Relaxed structures from a DFT study of the step O-H* + O-SiCl3* → (O)2SiCl2* + HCl (earlier: SiCl4 binds at O-H and loses Cl as HCl) on amorphous SiO2 with 4.1 OH per nm²

They can include metastable forms, forms that only their symmetry keeps from distorting, and reference structures, such as a clean host or a free molecule. Many lattices were held, and may come from another functional. Learned potentials proposed many of the starting structures, and made any amorphous part.

A slab (3 Cl, 11 H, 60 O and 30 Si atoms), relaxed in r2SCAN+rVV10 with the first 34 atoms held:
104
Lattice="12.0481 0 0 -0.1842 12.0409 0 0 0 22" pbc="T T F"
H 6.495 8.504 4.75
H 5.891 4.253 4.939
H 1.397 2.37 4.971
H 11.44 11.547 4.986
O 0.269 11.59 5.368
O 0.771 2.226 5.683
O 8.161 3.645 5.842
H 10.634 4.226 5.962
Si 6.606 3.958 6.186
Si 6.571 8.685 6.199
Si 0.771 0.764 6.404
O 7.192 10.182 6.494
H 2.94 4.14 6.634
Si 9.444 3.98 6.777
O 7.549 7.546 6.842
O 5.076 8.57 6.836
O 5.941 2.668 6.898
O 2.237 0.405 6.96
O 6.488 5.182 7.231
O 9.145 0.083 7.454
O 11.695 0.874 7.534
O 9.067 5.368 7.56
O 3.884 10.753 7.625
O 9.703 2.679 7.701
Si 7.654 6.183 7.718
Si 7.948 10.878 7.75
Si 3.326 0.06 8.096
Si 10.2 1.178 8.051
Si 4.285 9.267 8.062
O 8.806 9.659 8.397
O 2.968 8.441 8.585
O 6.863 11.426 8.851
O 5.329 9.28 9.312
O 2.308 11.819 9.435
Si 3.008 4.29 8.081
O 2.986 5.886 8.222
O 4.472 1.165 8.412
Si 5.367 2.518 8.422
O 4.383 3.751 8.74
O 1.802 3.574 8.901
O 7.32 6.419 9.287
Si 2.846 7.023 9.329
O 6.531 2.629 9.564
O 10.352 1.088 9.653
Si 9.206 9.471 9.96
O 1.405 6.81 10.051
O 10.703 9.977 10.221
O 11.731 3.268 10.32
O 4.135 7.027 10.329
Si 1.3 3.306 10.422
O 9.051 3.175 10.531
O 9.006 7.958 10.465
Si 7.114 11.487 10.454
Si 10.456 2.346 10.679
Si 7.654 7.089 10.713
Si 4.959 8.403 10.661
O 7.963 0.861 10.792
Si 7.614 2.436 10.764
Si 2.018 0.283 10.894
O 8.194 10.364 10.85
O 1.959 1.917 10.978
O 0.341 11.783 11.12
O 6.408 8.005 11.24
O 1.703 4.578 11.381
Si 1.187 6.121 11.509
Si 11.442 10.559 11.535
O 5.87 11.308 11.473
O 3.96 9.257 11.595
O 7.934 6.057 11.922
O 2.779 11.633 12.02
O 11.718 6.134 12.118
O 0.26 9.302 12.075
O 10.725 1.8 12.167
O 7.146 2.766 12.279
O 1.971 7.161 12.497
O 10.358 11.184 12.587
Si 3.381 10.285 12.706
Si 1.19 8.468 13.114
Si 5.967 11.275 13.126
Si 10.313 0.641 13.223
H 8.042 10.437 13.275
Si 8.223 6.487 13.475
O 9.703 7.184 13.507
O 8.763 0.932 13.57
Si 7.403 1.846 13.624
Si 11.206 6.647 13.586
O 2.292 9.512 13.636
O 7.152 10.265 13.608
O 6.238 0.73 13.688
O 4.59 10.669 13.687
H 7.05 8.393 13.876
O 7.115 7.451 14.105
O 0.144 7.804 14.171
O 8.3 5.134 14.383
O 11.258 0.653 14.527
Cl 1.386 3.387 14.552
O 11.214 5.383 14.625
H 7.504 3.7 14.81
H 9.155 4.986 14.806
O 7.341 2.747 14.94
H 11.165 1.364 15.169
Si 0.076 4.49 15.611
Cl 10.813 3.263 16.577
Cl 1.041 5.641 16.947

A slab (3 Cl, 11 H, 60 O and 30 Si atoms), relaxed in rev-vdW-DF2 with the first 34 atoms held:
104
Lattice="12.0481 0 0 -0.1842 12.0409 0 0 0 22" pbc="T T F"
H 6.495 8.504 4.75
H 5.891 4.253 4.939
H 1.397 2.37 4.971
H 11.44 11.547 4.986
O 0.269 11.59 5.368
O 0.771 2.226 5.683
O 8.161 3.645 5.842
H 10.634 4.226 5.962
Si 6.606 3.958 6.186
Si 6.571 8.685 6.199
Si 0.771 0.764 6.404
O 7.192 10.182 6.494
H 2.94 4.14 6.634
Si 9.444 3.98 6.777
O 7.549 7.546 6.842
O 5.076 8.57 6.836
O 5.941 2.668 6.898
O 2.237 0.405 6.96
O 6.488 5.182 7.231
O 9.145 0.083 7.454
O 11.695 0.874 7.534
O 9.067 5.368 7.56
O 3.884 10.753 7.625
O 9.703 2.679 7.701
Si 7.654 6.183 7.718
Si 7.948 10.878 7.75
Si 3.326 0.06 8.096
Si 10.2 1.178 8.051
Si 4.285 9.267 8.062
O 8.806 9.659 8.397
O 2.968 8.441 8.585
O 6.863 11.426 8.851
O 5.329 9.28 9.312
O 2.308 11.819 9.435
Si 2.992 4.287 8.084
O 2.918 5.893 8.214
O 4.477 1.17 8.432
Si 5.368 2.533 8.438
O 4.385 3.782 8.761
O 1.789 3.539 8.901
O 7.312 6.403 9.302
Si 2.823 7.024 9.347
O 6.535 2.648 9.588
O 10.353 1.087 9.669
Si 9.221 9.458 9.967
O 1.379 6.839 10.1
O 10.727 9.977 10.226
O 4.14 6.997 10.331
Si 1.311 3.302 10.447
O 11.731 3.289 10.351
O 9.035 7.932 10.477
Si 7.114 11.48 10.469
O 9.049 3.198 10.574
Si 10.456 2.349 10.71
Si 7.663 7.07 10.737
Si 4.958 8.39 10.67
O 7.965 0.862 10.833
Si 7.605 2.448 10.809
Si 2.043 0.276 10.92
O 8.202 10.349 10.871
O 1.987 1.918 11.02
O 0.358 11.778 11.172
O 6.416 8.006 11.266
O 1.735 4.579 11.408
O 5.867 11.289 11.502
Si 1.188 6.12 11.563
O 3.935 9.23 11.613
Si 11.443 10.547 11.574
O 7.935 6.037 11.965
O 0.244 9.27 12.124
O 2.823 11.64 12.053
O 10.743 1.802 12.209
O 11.711 6.11 12.189
O 7.119 2.781 12.33
O 1.986 7.147 12.571
O 10.339 11.171 12.629
Si 3.397 10.269 12.748
Si 1.189 8.46 13.186
Si 5.994 11.251 13.167
Si 10.319 0.643 13.278
H 8.095 10.408 13.275
Si 8.202 6.483 13.533
O 8.768 0.959 13.646
O 9.688 7.2 13.575
O 7.206 10.249 13.646
O 6.228 0.715 13.744
Si 7.383 1.859 13.69
Si 11.195 6.639 13.665
O 2.288 9.527 13.702
O 4.624 10.611 13.741
H 7.041 8.406 13.94
O 7.071 7.446 14.155
O 0.146 7.795 14.265
O 8.294 5.127 14.458
O 11.289 0.634 14.581
Cl 1.461 3.457 14.629
O 11.18 5.365 14.718
H 7.481 3.72 14.894
H 9.176 4.982 14.851
O 7.28 2.759 15.018
H 11.191 1.339 15.244
Si 0.101 4.506 15.708
Cl 10.888 3.218 16.691
Cl 1.028 5.703 17.051

A slab (3 Cl, 11 H, 60 O and 30 Si atoms), relaxed in PBEsol with the first 34 atoms held:
104
Lattice="12.0481 0 0 -0.1842 12.0409 0 0 0 22" pbc="T T F"
H 6.495 8.504 4.75
H 5.891 4.253 4.939
H 1.397 2.37 4.971
H 11.44 11.547 4.986
O 0.269 11.59 5.368
O 0.771 2.226 5.683
O 8.161 3.645 5.842
H 10.634 4.226 5.962
Si 6.606 3.958 6.186
Si 6.571 8.685 6.199
Si 0.771 0.764 6.404
O 7.192 10.182 6.494
H 2.94 4.14 6.634
Si 9.444 3.98 6.777
O 7.549 7.546 6.842
O 5.076 8.57 6.836
O 5.941 2.668 6.898
O 2.237 0.405 6.96
O 6.488 5.182 7.231
O 9.145 0.083 7.454
O 11.695 0.874 7.534
O 9.067 5.368 7.56
O 3.884 10.753 7.625
O 9.703 2.679 7.701
Si 7.654 6.183 7.718
Si 7.948 10.878 7.75
Si 3.326 0.06 8.096
Si 10.2 1.178 8.051
Si 4.285 9.267 8.062
O 8.806 9.659 8.397
O 2.968 8.441 8.585
O 6.863 11.426 8.851
O 5.329 9.28 9.312
O 2.308 11.819 9.435
Si 3 4.291 8.093
O 2.947 5.897 8.215
O 4.474 1.17 8.414
Si 5.366 2.529 8.43
O 4.389 3.775 8.762
O 1.795 3.566 8.918
O 7.324 6.401 9.301
Si 2.832 7.024 9.349
O 6.531 2.629 9.577
O 10.365 1.087 9.662
Si 9.211 9.467 9.969
O 1.391 6.814 10.094
O 10.713 9.979 10.247
O 11.731 3.293 10.349
O 4.135 7.007 10.342
O 9.051 3.194 10.548
Si 1.307 3.307 10.452
O 9.031 7.941 10.466
Si 7.116 11.483 10.467
Si 10.456 2.351 10.694
Si 7.666 7.081 10.731
Si 4.959 8.396 10.666
O 7.988 0.857 10.805
Si 7.615 2.434 10.782
Si 2.033 0.277 10.912
O 8.19 10.346 10.876
O 1.97 1.914 11.009
O 0.356 11.767 11.163
O 6.413 8.001 11.254
O 1.732 4.568 11.429
O 5.872 11.323 11.504
Si 1.206 6.116 11.566
O 3.962 9.246 11.618
Si 11.44 10.549 11.586
O 7.951 6.067 11.968
O 2.814 11.642 12.04
O 0.236 9.272 12.138
O 10.735 1.807 12.191
O 11.741 6.101 12.211
O 7.124 2.772 12.295
O 2.006 7.161 12.548
Si 3.401 10.284 12.737
O 10.359 11.182 12.65
Si 1.204 8.461 13.172
Si 5.983 11.288 13.166
Si 10.321 0.659 13.267
H 8.081 10.485 13.329
Si 8.231 6.535 13.523
O 8.758 0.937 13.609
O 9.73 7.216 13.561
Si 7.399 1.871 13.659
Si 11.227 6.643 13.676
O 2.301 9.529 13.685
O 7.181 10.275 13.65
O 4.61 10.658 13.737
O 6.228 0.746 13.754
H 7.098 8.491 13.909
O 7.129 7.528 14.135
O 0.189 7.789 14.27
O 8.303 5.189 14.465
O 11.271 0.702 14.577
O 11.175 5.389 14.75
H 7.562 3.772 14.8
H 9.198 5.05 14.838
O 7.351 2.81 14.957
Cl 1.651 3.777 15.014
H 11.169 1.443 15.204
Si 0.043 4.644 15.872
Cl 10.879 3.212 16.686
Cl 0.61 5.92 17.326

A slab (2 Cl, 10 H, 60 O and 30 Si atoms), relaxed in r2SCAN+rVV10 with the first 34 atoms held:
102
Lattice="12.0481 0 0 -0.1842 12.0409 0 0 0 22" pbc="T T F"
H 6.495 8.504 4.75
H 5.891 4.253 4.939
H 1.397 2.37 4.971
H 11.44 11.547 4.986
O 0.269 11.59 5.368
O 0.771 2.226 5.683
O 8.161 3.645 5.842
H 10.634 4.226 5.962
Si 6.606 3.958 6.186
Si 6.571 8.685 6.199
Si 0.771 0.764 6.404
O 7.192 10.182 6.494
H 2.94 4.14 6.634
Si 9.444 3.98 6.777
O 7.549 7.546 6.842
O 5.076 8.57 6.836
O 5.941 2.668 6.898
O 2.237 0.405 6.96
O 6.488 5.182 7.231
O 9.145 0.083 7.454
O 11.695 0.874 7.534
O 9.067 5.368 7.56
O 3.884 10.753 7.625
O 9.703 2.679 7.701
Si 7.654 6.183 7.718
Si 7.948 10.878 7.75
Si 3.326 0.06 8.096
Si 10.2 1.178 8.051
Si 4.285 9.267 8.062
O 8.806 9.659 8.397
O 2.968 8.441 8.585
O 6.863 11.426 8.851
O 5.329 9.28 9.312
O 2.308 11.819 9.435
Si 3.016 4.301 8.08
O 3.012 5.897 8.211
O 4.47 1.165 8.409
Si 5.363 2.516 8.416
O 4.386 3.751 8.739
O 1.808 3.607 8.91
O 7.326 6.405 9.293
Si 2.848 7.022 9.327
O 6.535 2.614 9.546
O 10.351 1.096 9.653
O 1.405 6.791 10.038
Si 9.199 9.471 9.964
O 10.684 9.999 10.246
O 11.732 3.287 10.295
O 4.132 7.031 10.334
Si 1.3 3.324 10.425
O 9.045 3.187 10.499
O 9.001 7.954 10.462
Si 7.112 11.49 10.453
Si 7.617 2.437 10.742
Si 10.456 2.371 10.659
Si 7.656 7.078 10.718
Si 4.96 8.404 10.663
O 7.966 0.861 10.803
Si 2.012 0.294 10.89
O 8.177 10.355 10.851
O 1.956 1.928 10.964
O 0.33 11.809 11.123
O 6.406 7.989 11.243
O 1.689 4.585 11.406
Si 1.182 6.136 11.513
O 5.866 11.312 11.466
O 3.972 9.266 11.6
Si 11.415 10.602 11.557
O 7.943 6.052 11.944
O 2.776 11.64 12.012
O 11.717 6.157 12.127
O 0.233 9.352 12.11
O 10.713 1.852 12.155
O 7.136 2.796 12.243
O 1.962 7.205 12.471
O 10.325 11.25 12.596
Si 3.385 10.298 12.704
Si 1.184 8.499 13.115
Si 5.971 11.279 13.117
Si 10.306 0.715 13.232
H 8.04 10.409 13.235
O 9.704 7.308 13.432
Si 8.265 6.532 13.471
O 8.773 1.06 13.626
Si 7.364 1.897 13.603
Si 11.194 6.7 13.581
O 2.297 9.532 13.635
O 7.158 10.273 13.604
O 6.249 0.737 13.664
O 4.593 10.685 13.685
H 7.037 8.373 13.943
O 7.125 7.425 14.143
O 0.154 7.827 14.177
O 8.506 5.214 14.441
O 11.297 0.731 14.503
O 11.109 5.461 14.638
H 7.365 3.77 14.769
O 7.136 2.838 14.878
H 11.289 1.506 15.071
Si 9.773 5.103 15.479
Cl 9.952 3.243 16.235
Cl 9.503 6.397 17.003

A slab (2 Cl, 10 H, 60 O and 30 Si atoms), relaxed in rev-vdW-DF2 with the first 34 atoms held:
102
Lattice="12.0481 0 0 -0.1842 12.0409 0 0 0 22" pbc="T T F"
H 6.495 8.504 4.75
H 5.891 4.253 4.939
H 1.397 2.37 4.971
H 11.44 11.547 4.986
O 0.269 11.59 5.368
O 0.771 2.226 5.683
O 8.161 3.645 5.842
H 10.634 4.226 5.962
Si 6.606 3.958 6.186
Si 6.571 8.685 6.199
Si 0.771 0.764 6.404
O 7.192 10.182 6.494
H 2.94 4.14 6.634
Si 9.444 3.98 6.777
O 7.549 7.546 6.842
O 5.076 8.57 6.836
O 5.941 2.668 6.898
O 2.237 0.405 6.96
O 6.488 5.182 7.231
O 9.145 0.083 7.454
O 11.695 0.874 7.534
O 9.067 5.368 7.56
O 3.884 10.753 7.625
O 9.703 2.679 7.701
Si 7.654 6.183 7.718
Si 7.948 10.878 7.75
Si 3.326 0.06 8.096
Si 10.2 1.178 8.051
Si 4.285 9.267 8.062
O 8.806 9.659 8.397
O 2.968 8.441 8.585
O 6.863 11.426 8.851
O 5.329 9.28 9.312
O 2.308 11.819 9.435
Si 3 4.296 8.083
O 2.943 5.903 8.2
O 4.475 1.169 8.43
Si 5.364 2.532 8.432
O 4.39 3.783 8.762
O 1.795 3.567 8.908
O 7.317 6.39 9.308
Si 2.825 7.023 9.344
O 6.541 2.636 9.566
O 10.352 1.094 9.669
Si 9.215 9.46 9.971
O 1.379 6.821 10.085
O 11.734 3.307 10.329
O 4.137 6.999 10.335
O 10.709 10.001 10.251
O 9.045 3.212 10.54
Si 1.313 3.319 10.45
O 9.032 7.93 10.476
Si 7.112 11.485 10.468
Si 10.457 2.374 10.69
Si 7.666 7.06 10.742
Si 4.959 8.391 10.672
O 7.967 0.864 10.844
Si 7.61 2.452 10.784
Si 2.038 0.287 10.917
O 8.187 10.343 10.874
O 1.989 1.93 11.008
O 0.346 11.807 11.175
O 6.415 7.991 11.27
O 1.724 4.586 11.432
O 5.862 11.292 11.494
Si 1.184 6.134 11.565
O 3.946 9.238 11.616
Si 11.419 10.591 11.596
O 7.943 6.032 11.986
O 2.821 11.646 12.045
O 10.727 1.853 12.197
O 11.71 6.132 12.191
O 0.221 9.318 12.153
O 7.109 2.815 12.291
O 1.979 7.188 12.545
O 10.313 11.236 12.643
Si 3.4 10.282 12.745
Si 1.184 8.489 13.186
H 8.096 10.4 13.249
Si 5.997 11.257 13.157
Si 10.307 0.716 13.286
Si 8.242 6.525 13.529
O 9.692 7.309 13.505
O 7.213 10.263 13.644
O 6.231 0.727 13.714
O 8.769 1.077 13.691
Si 7.342 1.908 13.662
Si 11.188 6.681 13.657
O 2.293 9.546 13.701
O 4.628 10.625 13.739
H 7.035 8.392 13.993
O 7.086 7.429 14.192
O 0.154 7.816 14.266
O 8.474 5.2 14.516
O 11.308 0.724 14.567
O 11.1 5.432 14.723
H 7.331 3.788 14.841
O 7.085 2.847 14.948
H 11.28 1.5 15.152
Si 9.747 5.095 15.572
Cl 9.917 3.231 16.359
Cl 9.476 6.418 17.089

A slab (2 Cl, 10 H, 60 O and 30 Si atoms), relaxed in PBEsol with the first 34 atoms held:
102
Lattice="12.0481 0 0 -0.1842 12.0409 0 0 0 22" pbc="T T F"
H 6.495 8.504 4.75
H 5.891 4.253 4.939
H 1.397 2.37 4.971
H 11.44 11.547 4.986
O 0.269 11.59 5.368
O 0.771 2.226 5.683
O 8.161 3.645 5.842
H 10.634 4.226 5.962
Si 6.606 3.958 6.186
Si 6.571 8.685 6.199
Si 0.771 0.764 6.404
O 7.192 10.182 6.494
H 2.94 4.14 6.634
Si 9.444 3.98 6.777
O 7.549 7.546 6.842
O 5.076 8.57 6.836
O 5.941 2.668 6.898
O 2.237 0.405 6.96
O 6.488 5.182 7.231
O 9.145 0.083 7.454
O 11.695 0.874 7.534
O 9.067 5.368 7.56
O 3.884 10.753 7.625
O 9.703 2.679 7.701
Si 7.654 6.183 7.718
Si 7.948 10.878 7.75
Si 3.326 0.06 8.096
Si 10.2 1.178 8.051
Si 4.285 9.267 8.062
O 8.806 9.659 8.397
O 2.968 8.441 8.585
O 6.863 11.426 8.851
O 5.329 9.28 9.312
O 2.308 11.819 9.435
Si 3.006 4.298 8.092
O 2.965 5.904 8.205
O 4.472 1.169 8.411
Si 5.363 2.528 8.424
O 4.392 3.775 8.762
O 1.799 3.585 8.922
O 7.331 6.388 9.307
Si 2.834 7.023 9.345
O 6.54 2.618 9.553
O 10.362 1.091 9.662
Si 9.205 9.467 9.973
O 1.389 6.807 10.079
O 11.733 3.303 10.331
O 4.133 7.008 10.344
O 10.696 10 10.268
O 9.048 3.2 10.526
Si 1.309 3.321 10.455
O 9.026 7.939 10.468
Si 7.112 11.484 10.465
Si 10.458 2.366 10.682
Si 7.667 7.07 10.738
Si 4.958 8.395 10.667
O 7.984 0.856 10.819
Si 7.617 2.436 10.76
Si 2.029 0.287 10.909
O 8.176 10.34 10.879
O 1.974 1.926 11.001
O 0.344 11.797 11.164
O 6.41 7.987 11.258
O 1.721 4.581 11.439
O 5.862 11.317 11.492
Si 1.199 6.133 11.563
O 3.965 9.25 11.619
Si 11.419 10.59 11.602
O 7.955 6.061 11.991
O 2.811 11.647 12.034
O 10.727 1.844 12.185
O 11.735 6.129 12.203
O 0.221 9.32 12.158
O 7.1 2.802 12.256
O 1.997 7.196 12.526
Si 3.4 10.292 12.734
O 10.332 11.238 12.659
Si 1.196 8.488 13.17
H 8.071 10.439 13.242
Si 5.982 11.284 13.152
Si 10.299 0.719 13.277
Si 8.267 6.577 13.522
O 9.729 7.327 13.491
O 8.75 1.055 13.645
Si 7.345 1.913 13.629
O 7.19 10.282 13.637
O 6.22 0.748 13.72
Si 11.214 6.689 13.659
O 2.303 9.545 13.686
O 4.613 10.66 13.733
H 7.091 8.481 13.962
O 7.138 7.513 14.17
O 0.187 7.814 14.265
O 8.469 5.255 14.521
O 11.254 0.77 14.586
O 11.103 5.456 14.735
H 7.42 3.816 14.764
O 7.138 2.883 14.895
H 11.15 1.546 15.166
Si 9.741 5.145 15.573
Cl 9.891 3.283 16.358
Cl 9.484 6.453 17.092
